Relaxed structures from a DFT study of interstitial H in amorphous Ga2O3

They can include metastable forms and reference structures, such as a clean host or a free molecule. Learned potentials proposed many of the starting structures, and made any amorphous part.

A periodic cell (Ga72HO108, charge +1), relaxed in HSE06:
181
Lattice="12.9577 0 0 0 12.9577 0 0 0 12.9577" pbc="T T T"
O 3.502 0.428 0
Ga 9.108 2.089 0.146
O 8.034 7.202 0.19
O 11.69 12.406 0.234
O 1.572 5.28 0.331
O 10.399 9.01 0.315
Ga 8.06 11.908 0.359
O 2.929 8.124 0.649
O 4.946 10.873 0.582
Ga 3.935 2.064 0.675
O 2.326 2.913 0.728
O 0.128 7.74 0.729
Ga 0.498 11.982 0.68
O 10.57 3.096 0.763
O 8.037 3.433 0.833
O 9.164 0.507 0.95
Ga 6.23 3.763 0.859
Ga 9.613 4.739 0.931
O 11.324 5.665 0.929
O 5.865 8.225 0.97
Ga 1.432 8.729 1.522
O 1.054 10.456 1.593
O 6.169 5.4 1.686
O 9.199 11.109 1.713
O 6.88 12.298 1.825
Ga 4.322 8.291 1.894
Ga 10.594 12.501 1.895
O 5.279 2.418 1.959
Ga 1.639 4.255 1.96
Ga 7.846 7.318 2.011
Ga 12.344 6.64 2.087
Ga 10.351 9.603 2.143
O 8.824 5.629 2.337
O 0.736 12.799 2.301
Ga 11.435 2.997 2.364
Ga 5.435 11.224 2.363
O 0.318 3.002 2.504
O 11.607 10.959 2.538
H 8.092 5.052 2.595
O 11.341 1.192 2.776
O 8.975 8.535 2.803
O 0.839 5.846 2.876
O 4.084 6.879 3.032
O 11.653 8.104 2.97
O 4.402 9.769 2.995
O 4.572 12.753 3
Ga 5.774 1.208 3.216
O 2.971 4.412 3.223
Ga 8.107 12.145 3.233
Ga 0.569 1.349 3.285
O 1.915 8.38 3.317
Ga 0.397 11.154 3.283
Ga 5.637 5.951 3.352
O 10.86 4.229 3.495
O 7.039 7.108 3.653
O 7.478 0.97 3.846
Ga 2.373 6.458 3.754
O 9.799 12.411 3.853
O 2.306 1.473 4.012
O 6.921 10.991 4.035
O 2.163 11.336 4.079
Ga 2.95 9.674 4.154
Ga 3.212 12.831 4.239
Ga 3.357 3.016 4.346
Ga 10.902 0.684 4.557
O 8.038 3.834 4.611
Ga 8.746 7.957 4.59
O 4.885 1.962 4.72
Ga 9.663 4.7 4.713
Ga 11.813 8.669 4.684
O 12.734 0.543 4.837
O 5.328 4.926 4.825
O 12.932 10.139 4.825
O 10.125 9.302 5.076
Ga 8.222 2.02 5.151
O 9.74 6.487 5.191
O 2.659 6.624 5.548
O 9.963 1.77 5.678
Ga 7.283 10.702 5.779
O 4.15 12.589 5.814
O 2.92 3.811 5.91
Ga 6.589 4.097 5.91
O 7.683 8.717 5.855
O 3.573 9.537 5.854
Ga 4.009 5.463 6.116
O 11.989 7.753 6.249
Ga 5.5 1.008 6.339
O 12.782 2.874 6.337
O 6.91 2.322 6.414
Ga 0.424 1.054 6.546
O 10.283 4.386 6.527
Ga 0.446 10.514 6.595
O 6.739 12.603 6.617
Ga 11.037 6.172 6.69
Ga 4.405 10.987 6.657
O 8.806 11.184 6.75
O 4.842 7.133 6.788
Ga 10.142 9.917 6.793
Ga 6.275 8.239 6.899
O 5.943 10.094 6.918
O 1.168 12.152 6.892
Ga 3.169 8.098 7.08
O 1.365 8.992 7.078
Ga 11.065 2.641 7.238
O 7.388 5.091 7.222
O 12.81 5.645 7.184
O 4.904 4.282 7.338
O 11.663 10.868 7.327
O 2.057 1.52 7.384
Ga 3.35 2.97 7.522
Ga 0.48 7.379 7.483
O 11.825 0.842 7.576
Ga 0.53 4.02 7.63
O 4.593 1.569 7.895
Ga 7.933 12.351 7.995
Ga 9.031 4.729 8.118
Ga 2.431 12.817 8.098
O 2.217 6.889 8.211
O 9.823 8.904 8.273
O 3.753 11.542 8.276
O 9.58 2.902 8.447
O 2.192 4.141 8.449
O 10.217 6.198 8.41
Ga 11.274 12.318 8.445
Ga 6.136 4.706 8.711
O 6.916 8.019 8.652
O 9.541 0.03 8.839
O 12.27 3.275 8.841
O 4.154 8.754 8.798
O 12.57 7.953 9.065
Ga 8.264 9.169 9.226
O 7.65 10.913 9.321
O 7.086 0.589 9.407
Ga 2.757 5.665 9.509
Ga 10.727 7.635 9.516
Ga 5.431 1.498 9.588
O 7.857 4.857 9.581
O 4.821 5.893 9.61
Ga 5.376 7.677 9.661
Ga 3.68 10.304 9.65
O 1.649 12.705 9.733
Ga 9.457 1.688 9.794
O 5.56 3.326 9.898
O 1.874 9.966 9.86
O 11.9 11.779 10.131
Ga 0.971 8.378 10.257
Ga 12.553 2.562 10.473
O 4.234 0.528 10.596
O 9.234 8.403 10.614
Ga 0.7 11.232 10.579
Ga 7.603 12.197 10.641
O 11.095 1.414 10.792
O 2.04 7 10.869
O 2.937 4.447 10.952
O 4.749 10.677 11.073
O 1.264 2.085 11.205
Ga 2.395 0.594 11.264
O 8.603 2.421 11.3
Ga 8.155 4.284 11.255
Ga 4.806 4.451 11.321
O 11.513 7.045 11.259
O 5.925 8.067 11.354
O 0.032 9.508 11.46
Ga 10.963 12.618 11.524
O 12.716 4.092 11.569
O 9.19 12.18 11.6
O 6.632 4.988 12.004
O 9.677 4.986 12.013
Ga 11.515 5.375 12.026
Ga 1.629 3.751 12.1
O 1.347 12.118 12.078
O 6.647 12.637 12.117
Ga 4.812 12.278 12.159
Ga 11.914 8.433 12.438
Ga 8.786 8.702 12.361
Ga 5.778 9.621 12.428
O 4.417 5.989 12.481
O 7.602 10.119 12.488
O 5.026 3.085 12.566
Ga 2.694 6.556 12.563
Ga 6.145 6.694 12.739

A periodic cell (Ga72HO108, charge -1), relaxed in r2SCAN:
181
Lattice="12.9577 0 0 0 12.9577 0 0 0 12.9577" pbc="T T T"
O 3.505 0.434 0.004
Ga 9.168 2.119 0.198
O 8.003 7.169 0.234
O 11.726 12.347 0.233
O 1.555 5.216 0.318
O 10.387 8.995 0.307
Ga 8.084 11.893 0.364
O 4.941 10.907 0.587
Ga 3.907 2.075 0.705
O 8.005 3.456 0.728
O 2.814 8.085 0.73
Ga 0.523 11.872 0.699
O 2.259 2.848 0.78
O 11.229 5.778 0.777
O 0.05 7.602 0.789
O 10.565 3.165 0.894
Ga 6.214 3.787 0.859
Ga 9.566 4.797 0.865
O 5.748 8.262 0.91
O 9.206 0.507 0.95
O 6.107 5.463 1.619
Ga 1.274 8.585 1.656
O 1.063 10.365 1.656
O 9.218 11.101 1.712
O 6.893 12.315 1.824
Ga 4.252 8.31 1.898
Ga 10.631 12.502 1.902
O 5.282 2.438 1.968
Ga 1.596 4.258 1.991
Ga 7.987 7.146 2.071
Ga 10.375 9.583 2.136
Ga 12.13 6.399 2.289
O 0.843 12.757 2.273
O 8.911 5.572 2.373
Ga 5.439 11.237 2.366
O 11.627 10.956 2.547
O 0.251 3.06 2.606
Ga 11.321 3.162 2.609
O 11.477 1.147 2.743
O 0.92 5.907 2.814
O 8.979 8.537 2.803
O 11.676 8.115 2.968
O 4.391 9.79 3.005
O 4.577 12.775 2.992
O 4.1 6.911 3.081
Ga 5.796 1.226 3.223
Ga 0.511 1.326 3.206
O 3 4.399 3.202
Ga 8.116 12.178 3.239
Ga 5.66 5.965 3.333
Ga 0.412 11.159 3.314
O 11.323 4.982 3.356
O 1.898 8.368 3.427
H 10.036 2.973 3.606
O 7.051 7.118 3.666
O 7.511 1.017 3.84
Ga 2.391 6.457 3.78
O 9.812 12.435 3.826
O 2.272 1.469 3.987
O 6.917 11.025 4.046
Ga 9.573 4.998 4.06
O 2.165 11.342 4.138
Ga 2.953 9.681 4.184
Ga 3.211 12.849 4.239
Ga 3.33 2.998 4.327
Ga 10.934 0.696 4.533
O 8.11 3.929 4.575
Ga 8.723 8.021 4.6
O 4.872 1.959 4.712
Ga 11.793 8.665 4.687
O 12.761 0.465 4.833
O 5.346 4.93 4.813
O 12.912 10.139 4.843
Ga 8.344 2.133 5.081
O 10.111 9.343 5.081
O 9.66 6.5 5.157
O 2.66 6.593 5.587
O 9.978 1.638 5.777
Ga 6.701 4.172 5.835
Ga 7.269 10.744 5.8
O 4.172 12.6 5.808
O 2.906 3.79 5.899
O 7.663 8.762 5.871
O 3.594 9.524 5.879
Ga 4.027 5.434 6.119
O 11.931 7.711 6.232
Ga 5.553 1.057 6.314
O 6.964 2.379 6.333
O 12.782 2.834 6.297
Ga 0.429 1.024 6.534
O 10.264 4.327 6.564
Ga 10.991 6.068 6.597
Ga 0.451 10.493 6.603
O 6.751 12.624 6.624
Ga 4.396 11.002 6.665
O 4.846 7.121 6.794
Ga 10.136 9.918 6.812
O 8.816 11.204 6.754
Ga 6.258 8.256 6.91
O 1.186 12.122 6.91
O 1.353 8.946 7.033
O 5.941 10.122 6.959
O 12.805 5.61 7.123
Ga 3.152 8.062 7.082
Ga 11.036 2.641 7.219
O 7.362 5.145 7.222
O 11.674 10.847 7.345
O 2.064 1.502 7.397
O 4.86 4.271 7.368
Ga 3.356 2.96 7.52
Ga 0.438 7.345 7.452
O 11.875 0.835 7.636
Ga 0.522 3.99 7.589
O 4.625 1.563 7.879
Ga 7.955 12.367 7.999
Ga 9.04 4.696 8.077
Ga 2.425 12.805 8.128
O 2.18 6.879 8.237
O 9.802 8.927 8.301
O 3.75 11.53 8.298
O 2.168 4.117 8.439
O 10.199 6.203 8.368
O 9.56 2.846 8.469
Ga 11.3 12.303 8.462
Ga 6.132 4.681 8.697
O 6.907 8.002 8.652
O 12.266 3.271 8.824
O 4.146 8.725 8.804
O 9.561 12.945 8.875
O 12.545 7.966 9.019
Ga 8.237 9.158 9.261
O 7.628 10.907 9.324
O 7.101 0.586 9.409
Ga 2.719 5.632 9.517
Ga 10.704 7.612 9.488
Ga 5.434 1.484 9.585
O 7.85 4.782 9.554
O 4.799 5.865 9.614
Ga 5.372 7.643 9.672
Ga 3.659 10.271 9.658
Ga 9.465 1.657 9.82
O 1.848 9.915 9.838
O 1.632 12.667 9.758
O 5.559 3.303 9.91
O 11.903 11.729 10.15
Ga 0.923 8.326 10.255
Ga 12.562 2.528 10.442
O 4.234 0.498 10.583
O 9.193 8.361 10.636
Ga 0.69 11.166 10.61
Ga 7.613 12.185 10.648
O 11.114 1.38 10.809
O 2.917 4.382 10.933
O 1.988 6.952 10.883
O 4.726 10.659 11.083
O 1.258 2.036 11.216
Ga 8.1 4.21 11.245
O 11.514 7.018 11.189
Ga 2.392 0.55 11.289
O 8.606 2.353 11.329
Ga 4.78 4.47 11.311
O 5.963 8.056 11.34
O 12.711 4.054 11.54
O 0.015 9.444 11.493
Ga 10.974 12.583 11.541
O 9.201 12.132 11.614
O 9.652 4.924 11.923
O 6.591 5.004 11.963
Ga 11.491 5.34 11.957
Ga 1.614 3.706 12.114
O 1.397 12.024 12.101
O 6.656 12.643 12.118
Ga 4.821 12.281 12.162
O 4.358 6.02 12.447
Ga 8.757 8.672 12.39
Ga 5.75 9.607 12.438
Ga 11.906 8.32 12.485
O 7.583 10.108 12.503
O 4.973 3.115 12.585
Ga 2.625 6.556 12.604
Ga 6.099 6.688 12.787

A periodic cell (Ga72HO108, charge -1), relaxed in HSE06:
181
Lattice="12.9577 0 0 0 12.9577 0 0 0 12.9577" pbc="T T T"
Ga 9.159 2.116 0.202
O 7.995 7.186 0.242
O 11.721 12.337 0.236
O 1.574 5.218 0.319
O 10.383 8.986 0.311
Ga 8.085 11.886 0.36
O 4.937 10.908 0.572
Ga 3.913 2.079 0.693
O 8.001 3.458 0.713
O 2.812 8.077 0.723
Ga 0.515 11.872 0.704
O 2.269 2.855 0.772
O 11.238 5.766 0.782
O 0.041 7.609 0.797
O 9.204 0.502 0.942
O 10.553 3.156 0.906
Ga 6.214 3.791 0.857
Ga 9.574 4.789 0.87
O 5.732 8.264 0.893
O 6.104 5.459 1.619
Ga 1.28 8.581 1.646
O 1.046 10.357 1.649
O 9.222 11.101 1.707
O 6.895 12.295 1.816
O 5.29 2.424 1.95
Ga 4.248 8.304 1.89
Ga 10.628 12.499 1.903
Ga 1.603 4.254 1.989
Ga 8.003 7.151 2.074
Ga 10.374 9.584 2.135
Ga 12.136 6.398 2.291
Ga 5.431 11.238 2.346
O 0.832 12.742 2.283
O 8.914 5.572 2.366
O 0.259 3.051 2.602
Ga 11.334 3.157 2.605
O 11.62 10.949 2.556
O 11.486 1.139 2.731
O 0.924 5.9 2.814
O 8.992 8.534 2.816
O 11.676 8.103 2.981
O 4.396 9.786 2.992
O 4.582 12.768 2.989
O 4.103 6.904 3.069
Ga 5.79 1.225 3.217
Ga 0.513 1.318 3.207
O 2.997 4.387 3.204
Ga 8.113 12.182 3.23
O 11.321 4.976 3.346
Ga 5.667 5.971 3.328
Ga 0.411 11.138 3.308
O 1.915 8.366 3.41
H 10.067 2.948 3.624
O 7.058 7.119 3.655
O 7.507 1.024 3.82
Ga 2.397 6.45 3.774
O 9.807 12.459 3.809
O 2.277 1.457 3.976
Ga 9.582 5.013 4.053
O 6.927 11.039 4.051
O 2.17 11.333 4.124
Ga 2.962 9.678 4.172
Ga 3.215 12.842 4.232
Ga 3.322 2.986 4.327
Ga 10.931 0.716 4.517
O 8.14 3.929 4.57
Ga 8.723 8.024 4.612
O 4.863 1.947 4.7
Ga 11.791 8.658 4.694
O 12.752 0.504 4.84
O 5.372 4.945 4.818
O 12.913 10.132 4.846
Ga 8.343 2.127 5.065
O 10.117 9.33 5.107
O 9.659 6.5 5.16
O 2.678 6.585 5.574
O 9.973 1.642 5.768
Ga 6.733 4.182 5.819
Ga 7.265 10.76 5.801
O 4.174 12.595 5.8
O 2.926 3.784 5.895
O 7.648 8.773 5.861
O 3.578 9.525 5.875
Ga 4.043 5.432 6.115
O 11.95 7.683 6.219
Ga 5.552 1.061 6.307
O 6.958 2.386 6.298
O 12.777 2.845 6.33
Ga 0.418 1.036 6.544
O 10.267 4.332 6.586
Ga 10.992 6.066 6.614
Ga 0.44 10.489 6.606
O 6.759 12.64 6.624
Ga 4.376 11.002 6.662
O 4.848 7.137 6.785
Ga 10.127 9.928 6.824
O 8.806 11.206 6.763
Ga 6.249 8.278 6.91
O 5.929 10.138 6.943
O 1.164 12.121 6.912
O 1.345 8.948 7.046
Ga 3.15 8.055 7.072
Ga 11.03 2.642 7.222
O 7.365 5.121 7.234
O 12.796 5.611 7.169
O 2.061 1.493 7.399
O 4.844 4.288 7.383
O 11.666 10.85 7.354
Ga 3.351 2.964 7.517
Ga 0.437 7.345 7.466
O 11.865 0.835 7.638
Ga 0.507 3.993 7.628
O 4.631 1.579 7.866
Ga 7.949 12.372 8.006
Ga 9.043 4.693 8.089
Ga 2.397 12.796 8.132
O 2.186 6.873 8.225
O 9.801 8.929 8.306
O 3.721 11.522 8.29
O 2.167 4.115 8.441
O 10.189 6.211 8.375
O 9.568 2.844 8.475
Ga 11.295 12.306 8.47
O 6.901 8.025 8.647
Ga 6.13 4.671 8.699
O 4.144 8.725 8.805
O 12.265 3.258 8.853
O 9.557 12.951 8.886
O 12.545 7.964 9.032
Ga 8.238 9.162 9.263
O 7.638 10.912 9.328
O 7.085 0.578 9.407
Ga 2.729 5.635 9.508
Ga 10.702 7.613 9.493
Ga 5.426 1.483 9.575
O 7.85 4.765 9.559
O 4.804 5.871 9.612
Ga 5.373 7.647 9.668
Ga 3.654 10.267 9.654
Ga 9.49 1.664 9.828
O 1.628 12.663 9.768
O 5.552 3.3 9.91
O 1.848 9.916 9.866
O 11.904 11.733 10.155
Ga 0.919 8.331 10.266
Ga 12.566 2.526 10.468
O 4.228 0.499 10.574
O 9.193 8.369 10.636
Ga 0.688 11.168 10.622
Ga 7.618 12.194 10.645
O 11.123 1.372 10.823
O 2.918 4.397 10.933
O 1.988 6.957 10.876
O 4.719 10.657 11.076
O 1.267 2.042 11.219
O 11.509 7.016 11.195
Ga 2.391 0.552 11.289
O 8.623 2.357 11.329
Ga 8.104 4.211 11.254
Ga 4.784 4.475 11.308
O 5.965 8.059 11.333
O 0.005 9.441 11.497
Ga 10.972 12.575 11.547
O 12.711 4.052 11.559
O 9.199 12.132 11.614
O 9.655 4.922 11.934
O 6.595 5.01 11.961
Ga 11.492 5.34 11.963
Ga 1.622 3.713 12.113
O 1.383 12.037 12.109
Ga 4.822 12.279 12.147
O 6.655 12.632 12.112
O 4.366 6.025 12.435
Ga 8.755 8.676 12.389
Ga 5.751 9.608 12.429
Ga 11.901 8.316 12.489
O 7.582 10.106 12.503
O 4.972 3.131 12.586
Ga 2.635 6.553 12.59
Ga 6.102 6.693 12.781
O 3.516 0.441 12.944

A periodic cell (Ga72HO108, charge -1), relaxed in r2SCAN:
181
Lattice="12.9577 0 0 0 12.9577 0 0 0 12.9577" pbc="T T T"
Ga 9.094 2.065 0.03
O 5.061 3.093 0.039
O 11.742 12.369 0.171
O 1.494 5.375 0.27
O 8.075 7.07 0.285
O 10.431 8.901 0.272
Ga 8.129 11.844 0.345
O 8.031 3.545 0.489
O 4.917 10.948 0.548
O 2.046 2.965 0.642
O 10.575 3.103 0.615
O 0.152 7.82 0.627
O 2.937 8.181 0.645
Ga 0.56 12.051 0.646
Ga 3.658 2.12 0.796
Ga 9.586 4.737 0.837
O 9.165 0.521 0.886
O 11.393 5.61 0.865
O 5.827 8.276 0.9
Ga 6.365 3.493 1.424
Ga 1.434 8.777 1.508
O 9.353 11.05 1.549
O 1.088 10.51 1.566
O 6.318 5.402 1.714
O 6.973 12.23 1.798
Ga 1.536 4.375 1.916
Ga 12.328 6.744 1.947
Ga 4.343 8.344 1.892
Ga 10.607 12.479 1.862
Ga 8.152 6.897 2.124
Ga 10.402 9.584 2.09
Ga 11.461 2.905 2.162
Ga 5.425 11.339 2.311
O 0.939 12.863 2.256
O 11.554 1.097 2.488
O 9.219 5.379 2.506
O 3.99 2.36 2.55
O 0.272 3.123 2.611
O 11.644 10.997 2.58
O 0.74 5.97 2.849
O 9.068 8.424 2.752
O 11.723 8.209 2.895
O 4.448 9.85 2.973
O 4.159 6.967 3.084
O 4.723 12.877 3.053
Ga 5.708 1.679 3.166
O 2.804 4.625 3.248
Ga 0.547 1.368 3.281
O 1.954 8.423 3.295
Ga 0.443 11.229 3.256
Ga 7.99 12.403 3.324
Ga 5.705 6.004 3.357
O 10.525 3.161 3.731
Ga 2.369 6.481 3.734
O 7.213 6.999 3.717
O 9.741 12.725 3.663
H 7.595 3.544 3.752
O 7.357 1.075 4.039
Ga 2.988 9.731 4.124
O 7.061 10.998 4.058
O 2.224 11.401 4.071
Ga 3.289 3.042 4.202
Ga 3.282 12.928 4.201
Ga 10.755 1.182 4.318
O 2.156 1.453 4.306
Ga 9.623 4.645 4.399
Ga 8.822 7.901 4.548
O 7.893 3.923 4.597
Ga 11.845 8.714 4.637
O 12.546 0.674 4.773
O 5.291 4.969 4.807
O 0.038 10.157 4.785
O 4.902 2.122 4.878
O 9.913 6.41 4.988
O 10.131 9.315 5.063
O 2.617 6.691 5.555
Ga 8.077 1.423 5.714
Ga 7.483 10.492 5.698
O 2.891 3.856 5.841
O 3.637 9.551 5.819
O 4.261 12.613 5.795
O 9.876 1.546 5.923
O 7.758 8.59 5.882
Ga 6.491 4.112 5.962
Ga 3.962 5.478 6.077
O 11.947 7.8 6.224
O 12.756 2.918 6.272
Ga 0.431 1.097 6.416
Ga 5.457 1.091 6.361
O 10.21 4.343 6.395
Ga 0.512 10.555 6.541
O 7.045 12.905 6.542
Ga 11.039 6.093 6.568
Ga 4.481 10.988 6.603
O 6.876 2.446 6.651
O 4.844 7.151 6.729
Ga 10.249 9.856 6.819
O 8.862 11.099 6.777
O 1.233 12.202 6.775
Ga 6.29 8.225 6.92
O 6.068 10.154 6.869
O 12.838 5.652 7.023
Ga 3.178 8.111 7.047
O 1.39 9.007 7.015
Ga 11.045 2.637 7.182
O 7.339 5.188 7.193
O 11.738 10.868 7.307
O 2.022 1.583 7.362
O 4.873 4.285 7.351
Ga 0.487 7.383 7.389
Ga 3.321 2.999 7.459
Ga 0.537 4.038 7.569
O 11.968 0.904 7.662
O 4.522 1.544 7.932
Ga 8.986 4.703 8.028
Ga 7.995 12.268 8.011
Ga 2.478 12.872 8.021
O 2.205 6.947 8.238
O 3.808 11.571 8.211
O 10.217 6.167 8.307
O 9.872 8.903 8.325
O 9.585 2.893 8.397
O 2.188 4.184 8.43
Ga 11.344 12.35 8.392
O 6.942 8.015 8.656
O 4.227 8.801 8.729
O 9.587 0.011 8.792
O 12.237 3.38 8.784
Ga 6.099 4.696 8.784
O 12.594 7.916 8.987
Ga 8.293 9.134 9.281
O 7.663 10.879 9.331
O 7.065 0.525 9.373
O 7.855 4.718 9.534
Ga 2.84 5.666 9.505
O 4.792 5.947 9.52
Ga 10.751 7.564 9.461
Ga 5.44 1.493 9.586
Ga 3.729 10.343 9.599
Ga 9.486 1.679 9.732
Ga 5.388 7.689 9.669
O 1.695 12.682 9.657
O 1.924 9.959 9.764
O 5.518 3.294 10.013
Ga 1.046 8.342 10.128
O 11.933 11.767 10.08
Ga 12.568 2.547 10.351
Ga 0.734 11.211 10.512
O 4.254 0.499 10.583
O 9.216 8.302 10.647
Ga 7.595 12.184 10.649
O 11.121 1.405 10.735
O 2.113 7.005 10.845
O 3.017 4.421 10.978
O 4.774 10.701 11.044
O 1.284 2.104 11.065
Ga 2.397 0.606 11.202
O 8.588 2.366 11.201
O 11.562 7.022 11.173
Ga 8.083 4.252 11.291
O 0.073 9.493 11.327
O 5.921 8.054 11.359
O 12.709 4.087 11.468
O 9.22 12.147 11.549
Ga 10.995 12.599 11.477
Ga 4.84 4.342 11.596
O 6.559 5.14 11.784
O 9.675 5.02 11.913
Ga 1.574 3.814 12.008
Ga 11.511 5.359 11.951
O 1.382 12.105 12.012
O 6.668 12.637 12.129
Ga 4.81 12.336 12.151
Ga 11.932 8.458 12.309
Ga 8.76 8.602 12.415
Ga 5.76 9.625 12.421
O 7.612 10.07 12.459
O 4.385 5.954 12.647
Ga 2.701 6.606 12.576
Ga 6.141 6.656 12.829
O 3.445 0.5 12.919

A periodic cell (Ga72HO108, charge -1), relaxed in HSE06:
181
Lattice="12.9577 0 0 0 12.9577 0 0 0 12.9577" pbc="T T T"
Ga 9.091 2.067 0.037
O 5.057 3.102 0.031
O 11.736 12.368 0.176
O 1.512 5.379 0.268
O 8.067 7.09 0.292
O 10.427 8.898 0.274
Ga 8.131 11.841 0.344
O 8.031 3.541 0.492
O 4.91 10.953 0.527
O 2.058 2.977 0.634
O 10.567 3.101 0.633
O 0.145 7.826 0.635
O 2.934 8.176 0.639
Ga 0.547 12.047 0.654
Ga 3.662 2.125 0.788
Ga 9.584 4.73 0.846
O 9.162 0.518 0.88
O 11.398 5.61 0.874
O 5.811 8.281 0.88
Ga 6.36 3.5 1.415
Ga 1.439 8.776 1.501
O 9.361 11.05 1.539
O 1.075 10.503 1.563
O 6.31 5.401 1.71
O 6.976 12.204 1.799
Ga 1.543 4.373 1.911
Ga 4.34 8.34 1.884
Ga 10.602 12.478 1.866
Ga 12.334 6.743 1.953
Ga 8.166 6.911 2.124
Ga 10.403 9.585 2.089
Ga 11.466 2.902 2.168
Ga 5.408 11.345 2.282
O 0.915 12.85 2.266
O 11.547 1.097 2.495
O 3.992 2.354 2.539
O 9.218 5.389 2.501
O 0.28 3.111 2.593
O 11.639 10.991 2.587
O 0.751 5.969 2.841
O 9.081 8.426 2.768
O 11.723 8.199 2.905
O 4.45 9.851 2.956
O 4.725 12.874 3.045
O 4.165 6.961 3.07
Ga 5.709 1.681 3.161
O 2.802 4.617 3.245
Ga 0.549 1.365 3.283
O 1.973 8.424 3.28
Ga 0.441 11.215 3.255
Ga 7.984 12.4 3.324
Ga 5.714 6.006 3.35
O 10.54 3.175 3.734
Ga 2.38 6.474 3.725
O 7.215 7.008 3.703
O 9.735 12.733 3.656
H 7.595 3.548 3.758
O 7.357 1.072 4.034
Ga 2.998 9.734 4.112
O 7.078 11.002 4.074
O 2.229 11.399 4.059
Ga 3.292 3.033 4.191
Ga 3.291 12.926 4.198
Ga 10.754 1.184 4.315
O 2.164 1.446 4.286
Ga 9.625 4.647 4.399
O 7.898 3.935 4.592
Ga 8.821 7.896 4.558
Ga 11.845 8.706 4.644
O 12.546 0.704 4.778
O 5.31 4.981 4.808
O 0.036 10.152 4.789
O 4.894 2.103 4.864
O 9.906 6.404 4.997
O 10.139 9.296 5.092
O 2.633 6.682 5.541
Ga 8.073 1.42 5.705
Ga 7.481 10.492 5.706
O 2.915 3.848 5.83
O 3.622 9.554 5.814
O 4.268 12.606 5.789
O 9.869 1.557 5.912
O 7.745 8.593 5.876
Ga 6.501 4.124 5.963
Ga 3.973 5.473 6.07
O 11.975 7.763 6.205
O 12.754 2.921 6.303
Ga 0.419 1.101 6.428
Ga 5.457 1.092 6.351
O 10.212 4.345 6.402
Ga 0.501 10.543 6.546
O 6.87 2.45 6.62
Ga 11.045 6.085 6.574
Ga 4.466 10.985 6.601
O 7.051 12.92 6.552
O 4.845 7.162 6.722
Ga 10.239 9.865 6.832
O 8.852 11.099 6.79
O 1.208 12.193 6.784
Ga 6.282 8.239 6.921
O 6.055 10.159 6.86
Ga 3.175 8.103 7.035
O 1.384 9.003 7.029
O 12.832 5.643 7.064
Ga 11.04 2.637 7.179
O 7.345 5.174 7.209
O 4.877 4.295 7.348
O 11.729 10.866 7.318
O 2.026 1.565 7.353
Ga 3.322 2.996 7.447
Ga 0.489 7.373 7.402
Ga 0.528 4.033 7.604
O 11.951 0.898 7.656
O 4.534 1.561 7.919
Ga 8.992 4.704 8.037
Ga 7.993 12.278 8.021
Ga 2.447 12.856 8.025
O 2.216 6.929 8.217
O 3.779 11.561 8.203
O 10.216 6.17 8.308
O 9.87 8.9 8.329
O 9.597 2.896 8.403
O 2.195 4.174 8.425
Ga 11.339 12.35 8.402
O 6.937 8.036 8.653
O 4.22 8.798 8.73
O 9.585 0.02 8.804
O 12.244 3.361 8.811
Ga 6.101 4.693 8.784
O 12.596 7.91 8.997
Ga 8.294 9.138 9.283
O 7.676 10.885 9.336
O 7.052 0.518 9.376
O 7.858 4.71 9.539
Ga 2.849 5.665 9.492
O 4.799 5.951 9.512
Ga 10.75 7.562 9.462
Ga 5.433 1.496 9.578
Ga 3.721 10.337 9.595
Ga 9.508 1.688 9.741
Ga 5.388 7.693 9.664
O 1.688 12.681 9.669
O 1.921 9.961 9.794
O 5.516 3.295 10.009
Ga 1.035 8.35 10.143
O 11.933 11.773 10.088
Ga 12.571 2.548 10.381
Ga 0.731 11.215 10.529
O 4.248 0.502 10.572
O 9.218 8.311 10.647
Ga 7.598 12.191 10.65
O 11.129 1.401 10.75
O 2.11 7.011 10.834
O 3.017 4.435 10.974
O 4.769 10.701 11.033
O 1.29 2.11 11.072
Ga 2.395 0.611 11.206
O 8.606 2.373 11.206
O 11.555 7.019 11.178
Ga 8.09 4.255 11.295
O 5.924 8.059 11.348
O 0.057 9.492 11.331
O 12.709 4.088 11.489
O 9.218 12.15 11.55
Ga 10.991 12.596 11.485
Ga 4.844 4.348 11.591
O 6.566 5.139 11.787
O 9.677 5.018 11.931
Ga 1.581 3.824 12.008
Ga 11.51 5.361 11.966
O 1.368 12.119 12.023
Ga 4.81 12.338 12.131
O 6.665 12.629 12.125
Ga 11.926 8.451 12.315
Ga 8.759 8.609 12.412
Ga 5.761 9.629 12.409
O 7.61 10.071 12.457
O 4.392 5.965 12.621
Ga 2.709 6.607 12.559
Ga 6.144 6.663 12.82
O 3.456 0.511 12.901
